Relaxed structures from a DFT study of Ta substituting for Mo at the (112)[1-10] symmetric tilt grain boundary in C11b MoSi2

They can include metastable forms and reference structures, such as a clean host or a free molecule. Learned potentials proposed many of the starting structures, and made any amorphous part.

A bicrystal and its third vector (Mo55Si112Ta), relaxed in r2SCAN:
168
Lattice="9.056 0 0 4.528 9.0347 0 0 0 28.2251" pbc="T T T"
Mo 1.132 0.517 0
Mo 5.66 0.517 0
Mo 5.66 5.034 0
Mo 10.188 5.034 0
Si 3.396 4.015 1.13
Si 7.924 4.015 1.13
Si 7.924 8.532 1.13
Si 12.452 8.532 1.13
Si 5.66 2.734 1.343
Si 10.188 2.734 1.343
Si 5.66 7.251 1.343
Si 10.188 7.251 1.343
Mo 3.396 1.693 2.2
Mo 7.924 1.693 2.199
Mo 3.396 6.21 2.199
Mo 7.924 6.21 2.199
Si 1.132 0.558 2.746
Si 5.66 0.558 2.746
Si 5.66 5.075 2.747
Si 10.188 5.075 2.747
Si 3.396 3.955 3.555
Si 7.923 3.955 3.556
Si 7.923 8.472 3.556
Si 12.451 8.472 3.555
Mo 5.659 2.819 4.088
Mo 10.188 2.819 4.088
Mo 5.66 7.336 4.088
Mo 10.188 7.336 4.088
Si 3.396 1.699 4.744
Si 7.923 1.699 4.744
Si 3.396 6.217 4.743
Si 7.923 6.217 4.744
Si 1.131 0.55 5.413
Si 5.659 0.55 5.413
Si 5.66 5.067 5.412
Si 10.187 5.067 5.412
Mo 3.395 3.951 6.085
Mo 7.923 3.95 6.085
Mo 7.923 8.468 6.085
Mo 12.451 8.468 6.084
Si 5.659 2.829 6.704
Si 10.187 2.829 6.704
Si 5.659 7.347 6.704
Si 10.187 7.347 6.704
Si 3.395 1.682 7.398
Si 7.923 1.682 7.399
Si 3.395 6.201 7.396
Si 7.923 6.199 7.398
Mo 1.132 0.56 8.009
Mo 5.658 0.56 8.009
Mo 5.66 5.077 8.008
Mo 10.186 5.077 8.008
Si 3.395 3.963 8.689
Si 7.923 3.962 8.692
Si 7.923 8.478 8.69
Si 12.451 8.48 8.69
Si 5.659 2.812 9.357
Si 10.187 2.812 9.357
Si 5.66 7.33 9.357
Si 10.186 7.33 9.357
Mo 3.395 1.688 10.006
Mo 7.923 1.69 10.003
Mo 3.395 6.212 9.991
Mo 7.923 6.209 10.006
Si 1.131 0.555 10.549
Si 5.659 0.555 10.549
Si 5.659 5.075 10.55
Si 10.187 5.075 10.55
Si 3.395 3.957 11.342
Si 7.923 3.954 11.358
Si 7.923 8.468 11.36
Si 12.451 8.469 11.359
Mo 5.661 2.815 11.891
Mo 10.184 2.815 11.891
Mo 5.659 7.336 11.897
Mo 10.187 7.336 11.897
Si 3.395 1.756 12.761
Si 7.923 1.778 12.763
Si 3.395 6.302 12.756
Si 7.922 6.288 12.762
Si 1.131 0.494 12.979
Si 5.658 0.494 12.979
Si 5.673 5.009 12.984
Si 10.171 5.009 12.984
Ta 3.394 3.983 14.112
Mo 7.922 3.99 14.112
Mo 7.922 8.491 14.112
Mo 12.45 8.52 14.112
Si 1.131 0.495 15.246
Si 5.658 0.495 15.246
Si 5.673 5.009 15.241
Si 10.172 5.009 15.241
Si 3.395 1.756 15.464
Si 7.923 1.778 15.462
Si 3.394 6.302 15.469
Si 7.922 6.288 15.463
Mo 5.661 2.815 16.334
Mo 10.184 2.815 16.334
Mo 5.659 7.336 16.328
Mo 10.186 7.336 16.328
Si 3.395 3.957 16.883
Si 7.923 3.954 16.867
Si 7.923 8.468 16.866
Si 12.451 8.469 16.867
Si 1.131 0.555 17.676
Si 5.659 0.555 17.676
Si 5.659 5.075 17.676
Si 10.187 5.075 17.676
Mo 3.395 1.688 18.219
Mo 7.923 1.69 18.222
Mo 3.395 6.212 18.234
Mo 7.923 6.209 18.219
Si 5.659 2.812 18.869
Si 10.187 2.812 18.869
Si 5.66 7.33 18.868
Si 10.186 7.33 18.868
Si 3.395 3.963 19.536
Si 7.923 3.962 19.533
Si 7.923 8.478 19.535
Si 12.451 8.48 19.535
Mo 1.132 0.56 20.216
Mo 5.658 0.56 20.216
Mo 5.66 5.077 20.217
Mo 10.186 5.077 20.217
Si 3.395 1.682 20.827
Si 7.923 1.682 20.826
Si 3.395 6.201 20.829
Si 7.923 6.199 20.827
Si 5.659 2.829 21.521
Si 10.187 2.829 21.521
Si 5.659 7.347 21.521
Si 10.187 7.347 21.521
Mo 3.395 3.951 22.14
Mo 7.923 3.95 22.14
Mo 7.923 8.468 22.14
Mo 12.451 8.468 22.141
Si 1.131 0.55 22.812
Si 5.659 0.55 22.812
Si 5.66 5.067 22.813
Si 10.187 5.067 22.813
Si 3.395 1.699 23.481
Si 7.923 1.699 23.481
Si 3.395 6.217 23.482
Si 7.923 6.217 23.481
Mo 5.659 2.819 24.137
Mo 10.188 2.819 24.137
Mo 5.66 7.336 24.137
Mo 10.187 7.336 24.137
Si 3.396 3.955 24.669
Si 7.924 3.955 24.669
Si 7.923 8.472 24.669
Si 12.451 8.472 24.67
Si 1.132 0.558 25.478
Si 5.66 0.558 25.478
Si 5.66 5.075 25.478
Si 10.188 5.075 25.478
Mo 3.396 1.693 26.025
Mo 7.924 1.693 26.025
Mo 3.396 6.21 26.026
Mo 7.924 6.21 26.026
Si 5.66 2.734 26.882
Si 10.188 2.734 26.882
Si 5.66 7.251 26.882
Si 10.188 7.251 26.882
Si 3.396 4.015 27.095
Si 7.924 4.015 27.095
Si 7.924 8.532 27.095
Si 12.452 8.532 27.095

A bicrystal and its third vector (Mo27Si56Ta), relaxed in r2SCAN:
84
Lattice="4.528 4.5174 0 -4.528 4.5174 0.0002 -0.0006 0.0004 28.2463" pbc="T T T"
Mo -3.396 5.04 0.002
Mo 1.132 5.04 0.001
Si -1.132 4.021 1.132
Si 3.396 4.021 1.132
Si 1.132 2.74 1.345
Si 1.132 7.257 1.345
Mo -1.132 1.699 2.199
Mo -1.132 6.216 2.199
Si -3.396 5.08 2.749
Si 1.132 5.08 2.749
Si -1.132 3.96 3.557
Si 3.396 3.96 3.557
Mo 1.132 2.824 4.087
Mo 1.132 7.341 4.087
Si -1.132 1.703 4.745
Si -1.132 6.221 4.746
Si -3.396 5.072 5.415
Si 1.132 5.072 5.415
Mo -1.132 3.954 6.083
Mo 3.396 3.955 6.084
Si 1.133 2.833 6.707
Si 1.132 7.35 6.707
Si -1.132 1.688 7.399
Si -1.132 6.203 7.401
Mo -3.395 5.08 8.007
Mo 1.131 5.08 8.006
Si -1.132 3.964 8.696
Si 3.396 3.965 8.694
Si 1.133 2.814 9.359
Si 1.132 7.332 9.359
Mo -1.132 1.692 9.988
Mo -1.132 6.208 10.003
Si -3.397 5.075 10.557
Si 1.133 5.075 10.557
Si 3.396 3.956 11.35
Si -1.132 3.952 11.369
Mo 1.131 2.815 11.89
Mo 1.133 7.332 11.891
Si -1.132 1.781 12.766
Si -1.132 6.269 12.77
Si -3.38 5.007 12.994
Si 1.117 5.008 12.994
Mo -1.132 3.98 14.125
Ta 3.396 3.978 14.125
Si -3.381 5.008 15.255
Si 1.116 5.008 15.255
Si -1.133 1.781 15.484
Si -1.132 6.27 15.481
Mo 1.13 2.816 16.359
Mo 1.133 7.333 16.359
Si -1.132 3.953 16.881
Si 3.396 3.957 16.899
Si -3.397 5.076 17.692
Si 1.132 5.076 17.692
Mo -1.133 6.209 18.247
Mo -1.133 1.693 18.262
Si 1.132 2.815 18.891
Si 1.131 7.333 18.891
Si -1.133 3.964 19.554
Si 3.395 3.966 19.556
Mo -3.396 5.081 20.243
Mo 1.13 5.081 20.243
Si -1.133 6.204 20.848
Si -1.133 1.689 20.85
Si 1.132 2.834 21.542
Si 1.131 7.351 21.542
Mo -1.133 3.955 22.166
Mo 3.395 3.956 22.166
Si -3.397 5.073 22.834
Si 1.131 5.073 22.834
Si -1.133 1.704 23.504
Si -1.133 6.222 23.504
Mo 1.131 2.825 24.162
Mo 1.131 7.342 24.162
Si -1.133 3.961 24.692
Si 3.395 3.961 24.692
Si -3.397 5.081 25.5
Si 1.131 5.081 25.5
Mo -1.133 1.7 26.05
Mo -1.133 6.217 26.05
Si 1.131 2.741 26.904
Si 1.131 7.258 26.903
Si -1.133 4.022 27.117
Si 3.396 4.022 27.117

A bicrystal and its third vector (Mo13Si28Ta), relaxed in r2SCAN:
42
Lattice="4.528 0 0 0 4.5174 0 0 -0.0001 28.3016" pbc="T T T"
Mo 1.132 0.528 0
Si 3.395 4.026 1.131
Si 1.131 2.744 1.344
Mo 3.395 1.704 2.197
Si 1.131 0.567 2.748
Si 3.396 3.965 3.556
Mo 1.131 2.828 4.085
Si 3.395 1.706 4.744
Si 1.131 0.559 5.415
Mo 3.395 3.958 6.081
Si 1.131 2.835 6.707
Si 3.395 1.69 7.398
Mo 1.131 0.564 8.003
Si 3.395 3.964 8.697
Si 1.131 2.815 9.358
Mo 3.395 1.69 9.987
Si 1.131 0.556 10.569
Si 3.395 3.952 11.36
Mo 1.131 2.808 11.881
Si 3.395 1.747 12.765
Si 1.131 0.481 13.02
Ta 3.395 3.954 14.151
Si 1.131 0.48 15.283
Si 3.395 1.747 15.537
Mo 1.131 2.808 16.422
Si 3.395 3.952 16.943
Si 1.131 0.556 17.734
Mo 3.395 1.69 18.316
Si 1.131 2.814 18.945
Si 3.395 3.964 19.605
Mo 1.131 0.564 20.299
Si 3.395 1.69 20.905
Si 1.131 2.834 21.596
Mo 3.395 3.958 22.222
Si 1.131 0.559 22.888
Si 3.395 1.706 23.559
Mo 1.131 2.828 24.217
Si 3.395 3.964 24.747
Si 1.131 0.567 25.554
Mo 3.395 1.704 26.106
Si 1.131 2.744 26.959
Si 3.396 4.025 27.171
